Relaxed crystal structures

Cs2Mg(CO3)2 (R-3m), relaxed in r2SCAN+rVV10:
{"group": "R-3m", "cell": {"a": 5.27, "c": 20.419}, "sites": [["Cs", "6c", 0, 0, 0.2143], ["Mg", "3a", 0, 0, 0], ["C", "6c", 0, 0, 0.3896], ["O", "18h", 0.1414, 0.8586, 0.6089]]}

Ba2MgAs2O6 (R-3m), relaxed in r2SCAN+rVV10:
{"group": "R-3m", "cell": {"a": 5.566, "c": 18.402}, "sites": [["Ba", "6c", 0, 0, 0.2015], ["Mg", "3a", 0, 0, 0], ["As", "6c", 0, 0, 0.3738], ["O", "18h", 0.1656, 0.8344, 0.5858]]}

La2MgBe2O6 (R-3m), relaxed in r2SCAN+rVV10:
{"group": "R-3m", "cell": {"a": 5.298, "c": 15.303}, "sites": [["La", "6c", 0, 0, 0.2214], ["Mg", "3a", 0, 0, 0], ["Be", "6c", 0, 0, 0.4225], ["O", "18h", 0.165, 0.835, 0.5803]]}

Pb2Mg(BO3)2 (R-3m), relaxed in r2SCAN+rVV10:
{"group": "R-3m", "cell": {"a": 5.218, "c": 16.069}, "sites": [["Pb", "6c", 0, 0, 0.2189], ["Mg", "3a", 0, 0, 0], ["B", "6c", 0, 0, 0.4124], ["O", "18h", 0.1526, 0.8474, 0.5874]]}

Yb2Mg(BO3)2 (R-3m), relaxed in r2SCAN+rVV10:
{"group": "R-3m", "cell": {"a": 5.053, "c": 15.716}, "sites": [["Yb", "6c", 0, 0, 0.2123], ["Mg", "3a", 0, 0, 0], ["B", "6c", 0, 0, 0.4159], ["O", "18h", 0.1568, 0.8432, 0.5823]]}

Cs2Mg(TeO3)2 (R-3m), relaxed in r2SCAN+rVV10:
{"group": "R-3m", "cell": {"a": 5.869, "c": 20.616}, "sites": [["Cs", "6c", 0, 0, 0.1887], ["Mg", "3a", 0, 0, 0], ["Te", "6c", 0, 0, 0.3592], ["O", "18h", 0.1656, 0.8344, 0.6014]]}

Cs2Mg(TeO3)2 (R-3m), relaxed in r2SCAN:
{"group": "R-3m", "cell": {"a": 5.902, "c": 20.82}, "sites": [["Cs", "6c", 0, 0, 0.1889], ["Mg", "3a", 0, 0, 0], ["Te", "6c", 0, 0, 0.3591], ["O", "18h", 0.1651, 0.8349, 0.6019]]}

Cs2Mg(TeO3)2 (P-3m1), relaxed in r2SCAN+rVV10:
{"group": "P-3m1", "cell": {"a": 5.827, "c": 7.261}, "sites": [["Cs", "2d", "1/3", "2/3", 0.5935], ["Mg", "1a", 0, 0, 0], ["Te", "2d", "1/3", "2/3", 0.0685], ["O", "6i", 0.1685, 0.8315, 0.1856]]}

Cs2Mg(TeO3)2 (C2), relaxed in r2SCAN+rVV10:
{"group": "C2", "cell": {"a": 9.516, "b": 6.502, "c": 8.532, "beta": 90.26}, "sites": [["Cs", "4c", 0.1821, 0.594, 0.3493], ["Mg", "2a", 0, 0.0538, 0], ["Te", "4c", 0.335, 0.1187, 0.1192], ["O", "4c", 0.149, 0.2114, 0.1], ["O", "4c", 0.42, 0.3736, 0.1615], ["O", "4c", 0.336, 1.0091, 0.3179]]}
